Relaxed structures: I4/mcm Mo5Si3(100) on Imm2 SrSi6N8(100)

1 cell of Mo5Si3(100) on 1 of SrSi6N8(100), with [001] along [001]; the film is strained by −1.7% and −3.8% in the plane and +2.2% along its normal. The learned potential PET-MAD placed the film on the substrate, for up to three pairs of terminations. DFT then relaxed up to 6 Å on each side of the interface, with the rest of the substrate held and the rest of the film rigid, and the same atoms of each slab alone.

The interface (30 Mo, 40 N, 48 Si and 5 Sr atoms), relaxed in r2SCAN+rVV10:
123
Lattice="4.8067 0 0 0 9.2684 0 0 0 48" pbc="T T F"
N 0.351 4.637 6.604
N 3.149 2.546 7.423
Si 4.588 3.321 7.397
Si 4.583 5.946 7.403
N 3.149 6.727 7.424
Si 2.374 3.364 8.699
Si 2.373 5.908 8.699
N 0.699 2.849 8.786
N 0.699 6.42 8.789
Sr 4.745 9.264 9.062
N 3.056 2.812 10.243
N 3.057 6.452 10.246
Si 4.763 3.138 10.392
Si 4.765 6.125 10.394
N 2.616 9.266 10.423
N 0.305 4.631 11.048
Si 2.351 1.507 11.139
Si 2.351 7.758 11.139
N 0.641 1.814 11.295
N 0.641 7.451 11.298
Si 4.715 1.177 12.734
N 3.054 1.702 12.734
Sr 2.403 4.634 12.734
N 3.054 7.567 12.734
Si 4.715 8.091 12.734
N 0.646 1.829 14.165
N 0.646 7.439 14.165
Si 2.349 1.487 14.333
Si 2.349 7.781 14.333
N 0.268 4.634 14.371
N 2.671 0 15.028
Si 4.753 3.147 15.065
Si 4.753 6.121 15.065
N 3.05 2.805 15.234
N 3.05 6.463 15.234
Sr 0 0 16.665
N 0.65 2.933 16.665
Si 2.312 3.457 16.665
Si 2.312 5.812 16.665
N 0.65 6.336 16.665
N 3.05 2.805 18.096
N 3.05 6.463 18.096
N 2.671 0 18.303
Si 4.753 3.147 18.265
Si 4.753 6.121 18.265
Si 2.349 1.487 18.997
N 0.268 4.634 18.959
Si 2.349 7.781 18.997
N 0.646 1.829 19.165
N 0.646 7.439 19.165
Si 4.715 1.177 20.597
N 3.054 1.702 20.597
Sr 2.403 4.634 20.597
N 3.054 7.567 20.597
Si 4.715 8.091 20.597
N 0.664 1.793 22.028
N 0.629 7.42 22.009
Si 2.371 1.47 22.222
Si 2.337 7.736 22.189
N 0.269 4.591 22.253
Si 4.721 6.093 22.909
N 2.641 9.225 22.928
Si 4.785 3.102 22.959
N 3.012 6.393 23.038
N 3.102 2.718 23.192
Sr 0.123 9.242 24.315
N 0.727 2.779 24.516
Si 2.258 5.782 24.507
N 0.615 6.4 24.473
Si 2.35 3.421 24.629
N 3.01 6.433 25.89
Si 0.026 3.047 26.086
N 3.107 3.002 26.141
Si 4.672 6.185 26.069
N 0.6 4.664 26.542
Mo 4.094 1.345 27.74
Mo 1.778 6.266 27.658
Si 0.482 8.434 27.991
Si 2.881 8.491 28.195
Mo 2.901 3.749 28.302
Mo 0.488 3.873 28.464
Mo 1.604 1.273 29.105
Mo 4.115 6.395 29.157
Si 4.037 2.275 30.044
Si 1.758 5.367 30.029
Mo 1.654 7.78 30.439
Mo 4.074 9.125 30.458
Mo 1.685 3.096 31.079
Mo 4.088 4.555 31.079
Si 1.669 0.723 31.595
Si 4.075 6.927 31.622
Mo 4.075 1.725 32.493
Mo 1.675 5.92 32.474
Si 0.472 3.826 33.253
Si 2.876 3.827 33.252
Mo 0.473 8.459 33.252
Mo 2.875 8.459 33.254
Mo 1.673 1.744 34.029
Mo 4.079 5.908 34.032
Si 4.076 0.77 34.887
Si 1.676 6.881 34.886
Mo 4.075 3.138 35.453
Mo 1.677 4.512 35.457
Mo 4.08 7.772 35.973
Mo 1.671 9.148 35.971
Si 1.672 2.256 36.514
Si 4.079 5.395 36.515
Mo 4.078 1.287 37.394
Mo 1.676 6.367 37.392
Mo 0.472 3.826 38.15
Mo 2.876 3.825 38.15
Si 0.471 8.463 38.145
Si 2.876 8.461 38.144
Mo 1.676 1.274 38.914
Mo 4.08 6.38 38.917
Si 4.08 2.289 39.862
Si 1.679 5.363 39.858
Mo 1.674 7.757 40.279
Mo 4.077 9.162 40.284
Mo 1.674 3.043 40.712
Mo 4.083 4.61 40.712
Si 1.679 0.677 41.443
Si 4.076 6.973 41.45

The slab of Imm2 SrSi6N8(100) alone (40 N, 30 Si and 5 Sr atoms), relaxed in r2SCAN+rVV10:
75
Lattice="4.8067 0 0 0 9.2684 0 0 0 33.6" pbc="T T F"
N 0.351 4.637 6.742
Si 4.588 3.321 7.535
Si 4.583 5.946 7.541
N 3.149 2.546 7.561
N 3.149 6.727 7.561
Si 2.374 3.364 8.837
Si 2.373 5.908 8.837
N 0.699 2.849 8.924
N 0.699 6.42 8.927
Sr 4.745 9.264 9.2
N 3.056 2.812 10.381
N 3.057 6.452 10.384
Si 4.763 3.138 10.529
Si 4.765 6.125 10.532
N 2.616 9.266 10.561
N 0.305 4.631 11.185
Si 2.351 1.507 11.277
Si 2.351 7.758 11.277
N 0.641 1.814 11.433
N 0.641 7.451 11.436
Si 4.715 1.177 12.871
N 3.054 1.702 12.871
Sr 2.403 4.634 12.871
N 3.054 7.567 12.871
Si 4.715 8.091 12.871
N 0.646 1.829 14.303
N 0.646 7.439 14.303
Si 2.349 1.487 14.471
N 0.268 4.634 14.509
Si 2.349 7.781 14.471
N 2.671 0 15.165
Si 4.753 3.147 15.203
Si 4.753 6.121 15.203
N 3.05 2.805 15.372
N 3.05 6.463 15.372
Sr 0 0 16.803
N 0.65 2.933 16.803
Si 2.312 3.457 16.803
Si 2.312 5.812 16.803
N 0.65 6.336 16.803
N 3.05 2.805 18.234
N 3.05 6.463 18.234
N 2.671 0 18.441
Si 4.753 3.147 18.403
Si 4.753 6.121 18.403
Si 2.349 1.487 19.135
N 0.268 4.634 19.097
Si 2.349 7.781 19.135
N 0.646 1.829 19.303
N 0.646 7.439 19.303
Si 4.715 1.177 20.735
N 3.054 1.702 20.735
Sr 2.403 4.634 20.735
N 3.054 7.567 20.735
Si 4.715 8.091 20.735
N 0.643 1.814 22.171
N 0.643 7.454 22.171
Si 2.353 1.51 22.339
Si 2.353 7.758 22.339
N 0.304 4.634 22.391
N 2.631 0 23.049
Si 4.766 3.147 23.069
Si 4.766 6.121 23.069
N 3.056 2.826 23.218
N 3.057 6.442 23.218
Sr 4.702 -0.001 24.469
N 0.7 2.888 24.674
N 0.7 6.381 24.674
Si 2.377 3.377 24.772
Si 2.377 5.891 24.772
N 3.148 2.521 26.024
N 3.149 6.748 26.023
Si 4.575 3.324 26.07
Si 4.575 5.944 26.07
N 0.295 4.634 26.894

The strained slab of I4/mcm Mo5Si3(100) alone (30 Mo and 18 Si atoms), relaxed in r2SCAN+rVV10:
48
Lattice="4.8067 0 0 0 9.2684 0 0 0 26.88" pbc="T T F"
Mo 4.063 1.346 6.626
Mo 1.66 6.283 6.625
Si 0.457 8.448 6.86
Si 2.861 8.449 6.86
Mo 0.458 3.814 7.248
Mo 2.861 3.814 7.248
Mo 1.658 1.301 7.848
Mo 4.062 6.327 7.848
Si 4.062 2.281 8.877
Si 1.659 5.348 8.876
Mo 1.659 7.793 9.201
Mo 4.062 9.104 9.201
Mo 1.659 3.072 9.876
Mo 4.062 4.557 9.876
Si 1.659 0.713 10.388
Si 4.061 6.916 10.389
Mo 4.061 1.713 11.27
Mo 1.659 5.917 11.269
Si 0.457 3.816 12.043
Si 2.861 3.816 12.042
Mo 0.457 8.448 12.041
Mo 2.859 8.448 12.044
Mo 1.658 1.733 12.818
Mo 4.063 5.897 12.821
Si 4.06 0.759 13.676
Si 1.66 6.87 13.675
Mo 4.06 3.127 14.242
Mo 1.661 4.501 14.246
Mo 4.065 7.761 14.762
Mo 1.656 9.137 14.761
Si 1.656 2.245 15.303
Si 4.064 5.384 15.305
Mo 4.062 1.276 16.183
Mo 1.66 6.356 16.181
Mo 0.457 3.815 16.939
Mo 2.861 3.815 16.939
Si 0.456 8.452 16.934
Si 2.861 8.451 16.933
Mo 1.661 1.264 17.703
Mo 4.064 6.369 17.706
Si 1.663 5.353 18.647
Si 4.064 2.279 18.651
Mo 1.659 7.746 19.069
Mo 4.061 9.152 19.073
Mo 1.658 3.033 19.501
Mo 4.068 4.599 19.501
Si 1.663 0.667 20.232
Si 4.06 6.962 20.239

The interface (30 Mo, 40 N, 48 Si and 5 Sr atoms), relaxed in r2SCAN+rVV10:
123
Lattice="4.8067 0 0 0 9.2684 0 0 0 48" pbc="T T F"
N 0.351 4.637 6.85
Si 4.588 3.321 7.643
Si 4.583 5.946 7.649
N 3.149 2.546 7.669
N 3.149 6.727 7.669
Si 2.374 3.364 8.945
Si 2.373 5.908 8.944
N 0.699 2.849 9.031
N 0.699 6.42 9.035
Sr 4.745 9.264 9.308
N 3.056 2.812 10.488
N 3.057 6.452 10.491
Si 4.763 3.138 10.637
Si 4.765 6.125 10.639
N 2.616 9.266 10.669
N 0.305 4.631 11.293
Si 2.351 1.507 11.384
Si 2.351 7.758 11.384
N 0.641 1.814 11.541
N 0.641 7.451 11.544
Si 4.715 1.177 12.979
N 3.054 1.702 12.979
Sr 2.403 4.634 12.979
N 3.054 7.567 12.979
Si 4.715 8.091 12.979
N 0.646 1.829 14.41
N 0.646 7.439 14.41
Si 2.349 1.487 14.579
N 0.268 4.634 14.617
Si 2.349 7.781 14.579
N 2.671 0 15.273
Si 4.753 3.147 15.311
Si 4.753 6.121 15.311
N 3.05 2.805 15.479
N 3.05 6.463 15.479
Sr 0 0 16.911
N 0.65 2.933 16.911
Si 2.312 3.457 16.911
Si 2.312 5.812 16.911
N 0.65 6.336 16.911
N 3.05 2.805 18.342
N 3.05 6.463 18.342
N 2.671 0 18.548
Si 4.753 3.147 18.51
Si 4.753 6.121 18.51
Si 2.349 1.487 19.242
N 0.268 4.634 19.205
Si 2.349 7.781 19.242
N 0.646 1.829 19.411
N 0.646 7.439 19.411
Si 4.715 1.177 20.842
N 3.054 1.702 20.842
Sr 2.403 4.634 20.842
N 3.054 7.567 20.842
Si 4.715 8.091 20.842
N 0.643 1.858 22.242
N 0.66 7.467 22.278
Si 2.341 1.514 22.432
N 0.255 4.683 22.53
Si 2.362 7.806 22.458
N 2.639 0.037 23.176
Si 4.737 3.164 23.161
Si 4.776 6.177 23.245
N 3.041 2.827 23.306
N 3.094 6.572 23.433
Sr 0.151 9.259 24.606
N 0.647 2.84 24.717
Si 2.251 3.528 24.679
Si 2.294 5.831 24.788
N 0.69 6.505 24.816
N 3.053 3.224 26.176
Si 4.76 3.113 26.318
N 3.119 5.957 26.334
Si 0.072 6.363 26.527
N 0.72 4.639 26.832
Si 2.466 4.476 27.374
Si 0.71 1.366 27.682
Mo 2.695 6.994 28.185
Mo 0.392 8.217 28.227
Mo 2.816 2.33 28.886
Mo 0.388 3.661 28.86
Si 2.803 9.222 29.217
Si 0.352 6.061 29.327
Mo 2.76 5.123 29.883
Mo 0.371 0.968 30.181
Mo 1.581 7.675 30.931
Mo 3.955 7.654 30.91
Si 1.584 3.04 30.97
Si 3.971 3.045 30.983
Mo 2.762 0.935 31.731
Mo 0.376 5.109 31.713
Si 2.772 6.056 32.521
Si 0.351 9.198 32.578
Mo 0.365 2.317 33.146
Mo 2.773 3.691 33.15
Mo 0.37 6.951 33.666
Mo 2.768 8.326 33.664
Si 2.768 1.426 34.234
Si 0.369 4.582 34.233
Mo 0.367 0.451 35.091
Mo 2.771 5.558 35.087
Mo 1.568 3.004 35.868
Mo 3.972 3.004 35.866
Si 1.569 7.64 35.866
Si 3.972 7.639 35.867
Mo 2.771 0.463 36.604
Mo 0.368 5.548 36.601
Si 0.369 1.451 37.528
Si 2.772 4.559 37.527
Mo 2.771 6.928 38.024
Mo 0.369 8.351 38.025
Mo 2.777 2.361 38.666
Mo 0.371 3.647 38.667
Si 0.367 6.071 39.004
Si 2.771 9.206 39.005
Mo 0.372 0.904 40.052
Mo 2.773 5.1 40.052
Mo 1.568 7.644 40.604
Mo 3.971 7.632 40.607
Si 1.573 2.996 40.996
Si 3.978 3.008 40.997
Mo 2.789 0.814 41.267
Mo 0.386 5.192 41.267

The strained slab of I4/mcm Mo5Si3(100) alone (30 Mo and 18 Si atoms), relaxed in r2SCAN+rVV10:
48
Lattice="4.8067 0 0 0 9.2684 0 0 0 26.88" pbc="T T F"
Si 0.377 1.587 6.598
Si 2.782 4.397 6.598
Mo 2.782 6.749 7.334
Mo 0.379 8.505 7.334
Mo 2.781 2.227 7.787
Mo 0.379 3.758 7.786
Si 0.378 6.147 8.221
Si 2.782 9.107 8.221
Mo 0.378 0.913 9.12
Mo 2.781 5.072 9.12
Si 1.58 2.993 9.915
Si 3.983 2.993 9.914
Mo 1.58 7.627 9.954
Mo 3.983 7.627 9.954
Mo 2.781 0.912 10.674
Mo 0.379 5.074 10.674
Si 2.783 6.052 11.558
Si 0.377 9.2 11.559
Mo 0.376 2.305 12.118
Mo 2.784 3.679 12.122
Mo 0.381 6.939 12.638
Mo 2.778 8.315 12.636
Si 2.779 1.414 13.206
Si 0.38 4.569 13.205
Mo 0.378 0.439 14.063
Mo 2.782 5.546 14.059
Mo 1.579 2.992 14.84
Mo 3.983 2.992 14.838
Si 1.58 7.628 14.838
Si 3.983 7.627 14.839
Mo 2.782 0.451 15.576
Mo 0.379 5.536 15.573
Si 0.38 1.439 16.5
Si 2.783 4.547 16.499
Mo 2.782 6.915 16.996
Mo 0.38 8.339 16.997
Mo 2.788 2.349 17.638
Mo 0.382 3.635 17.639
Si 0.378 6.059 17.976
Si 2.782 9.194 17.977
Mo 0.383 0.892 19.024
Mo 2.784 5.088 19.024
Mo 1.579 7.631 19.576
Mo 3.982 7.62 19.579
Si 1.583 2.984 19.968
Si 3.989 2.996 19.969
Mo 2.8 0.802 20.239
Mo 0.397 5.18 20.239

The interface (30 Mo, 40 N, 48 Si and 5 Sr atoms), relaxed in r2SCAN+rVV10:
123
Lattice="4.8067 0 0 0 9.2684 0 0 0 50.4" pbc="T T F"
N 0.351 4.637 7.316
N 3.149 2.546 8.135
Si 4.588 3.321 8.109
Si 4.583 5.946 8.115
N 3.149 6.727 8.136
Si 2.374 3.364 9.411
Si 2.373 5.908 9.411
N 0.699 2.849 9.498
N 0.699 6.42 9.501
Sr 4.745 9.264 9.774
N 3.056 2.812 10.955
N 3.057 6.452 10.958
Si 4.763 3.138 11.103
Si 4.765 6.125 11.106
N 2.616 9.266 11.135
N 0.305 4.631 11.76
Si 2.351 1.507 11.851
Si 2.351 7.758 11.851
N 0.641 1.814 12.007
N 0.641 7.451 12.01
Si 4.715 1.177 13.445
N 3.054 1.702 13.445
Sr 2.403 4.634 13.445
N 3.054 7.567 13.445
Si 4.715 8.091 13.445
N 0.646 1.829 14.877
N 0.646 7.439 14.877
Si 2.349 1.487 15.045
Si 2.349 7.781 15.045
N 0.268 4.634 15.083
N 2.671 0 15.739
Si 4.753 3.147 15.777
Si 4.753 6.121 15.777
N 3.05 2.805 15.946
N 3.05 6.463 15.946
Sr 0 0 17.377
N 0.65 2.933 17.377
Si 2.312 3.457 17.377
Si 2.312 5.812 17.377
N 0.65 6.336 17.377
N 3.05 2.805 18.808
N 3.05 6.463 18.808
N 2.671 0 19.015
Si 4.753 3.147 18.977
Si 4.753 6.121 18.977
Si 2.349 1.487 19.709
N 0.268 4.634 19.671
Si 2.349 7.781 19.709
N 0.646 1.829 19.877
N 0.646 7.439 19.877
Si 4.715 1.177 21.309
N 3.054 1.702 21.309
Sr 2.403 4.634 21.309
N 3.054 7.567 21.309
Si 4.715 8.091 21.309
N 0.646 7.427 22.725
N 0.634 1.784 22.775
Si 2.352 1.484 22.921
N 0.266 4.583 22.89
Si 2.351 7.753 22.905
Si 4.755 6.072 23.581
N 2.642 9.247 23.642
Si 4.744 3.133 23.654
N 3.053 6.405 23.738
N 3.04 2.792 23.82
Sr 0.012 0.03 25.086
Si 2.354 5.815 25.229
N 0.669 6.269 25.154
N 0.648 2.949 25.285
Si 2.345 3.401 25.335
N 3.094 6.618 26.558
N 3.041 2.655 26.666
Si 4.762 6.187 26.73
Si 4.581 3.183 26.78
N 0.206 4.623 27.614
Mo 1.842 6.447 28.355
Mo 4.101 7.862 28.457
Si 1.758 8.931 29.09
Si 4.224 5.357 29.176
Mo 4.2 0.448 30.12
Mo 1.874 4.685 30.165
Si 3.009 2.549 30.634
Si 0.618 2.57 30.643
Mo 0.58 7.192 30.836
Mo 2.979 7.205 30.859
Mo 1.8 0.48 31.589
Mo 4.207 4.632 31.608
Si 1.782 5.64 32.512
Si 4.211 8.753 32.493
Mo 4.199 1.882 32.978
Mo 1.807 3.227 32.983
Mo 1.794 7.926 33.539
Mo 4.191 6.474 33.554
Si 1.791 1.017 34.111
Si 4.201 4.103 34.115
Mo 4.199 0.009 34.972
Mo 1.796 5.116 34.968
Mo 0.593 2.562 35.749
Mo 2.997 2.561 35.747
Si 0.594 7.197 35.747
Si 2.997 7.197 35.748
Mo 1.797 0.01 36.527
Mo 4.198 5.115 36.524
Si 4.2 0.983 37.381
Si 1.794 4.141 37.382
Mo 1.796 6.494 37.929
Mo 4.201 7.899 37.931
Mo 1.798 1.916 38.505
Mo 4.198 3.208 38.502
Si 4.199 5.619 38.975
Si 1.798 8.774 38.975
Mo 4.2 0.485 39.886
Mo 1.796 4.645 39.885
Mo 0.595 7.196 40.63
Mo 2.998 7.197 40.632
Si 0.592 2.563 40.848
Si 2.997 2.565 40.852
Mo 1.798 0.432 41.346
Mo 4.201 4.696 41.347
Si 1.801 5.462 42.363
Si 4.205 8.931 42.366
Mo 4.201 6.533 43.033
Mo 1.797 7.856 43.03

The strained slab of I4/mcm Mo5Si3(100) alone (30 Mo and 18 Si atoms), relaxed in r2SCAN+rVV10:
48
Lattice="4.8067 0 0 0 9.2684 0 0 0 28" pbc="T T F"
Mo 1.751 6.382 6.712
Mo 4.155 7.829 6.714
Si 4.155 5.345 7.32
Si 1.752 8.866 7.32
Mo 4.155 0.328 8.404
Mo 1.752 4.616 8.403
Si 0.549 2.472 8.852
Si 2.953 2.472 8.851
Mo 0.55 7.106 9.089
Mo 2.953 7.105 9.088
Mo 1.752 0.397 9.837
Mo 4.155 4.546 9.837
Si 1.752 5.554 10.755
Si 4.155 8.657 10.756
Mo 4.154 1.801 11.219
Mo 1.752 3.14 11.219
Mo 4.155 6.381 11.798
Mo 1.752 7.83 11.798
Si 1.751 0.927 12.361
Si 4.156 4.015 12.36
Mo 1.752 5.025 13.217
Mo 4.154 9.186 13.221
Mo 0.549 2.47 13.998
Mo 2.953 2.47 13.996
Si 0.55 7.106 13.996
Si 2.953 7.106 13.997
Mo 4.154 5.023 14.773
Mo 1.753 9.188 14.776
Si 4.156 0.892 15.63
Si 1.75 4.05 15.631
Mo 1.752 6.403 16.178
Mo 4.157 7.808 16.18
Mo 1.754 1.825 16.754
Mo 4.154 3.117 16.751
Si 4.154 5.528 17.224
Si 1.754 8.683 17.224
Mo 4.155 0.394 18.135
Mo 1.752 4.553 18.134
Mo 0.551 7.105 18.879
Mo 2.954 7.106 18.881
Si 0.548 2.472 19.097
Si 2.953 2.474 19.1
Mo 1.754 0.341 19.595
Mo 4.157 4.605 19.596
Si 1.757 5.371 20.612
Si 4.161 8.84 20.614
Mo 4.157 6.442 21.282
Mo 1.753 7.764 21.279
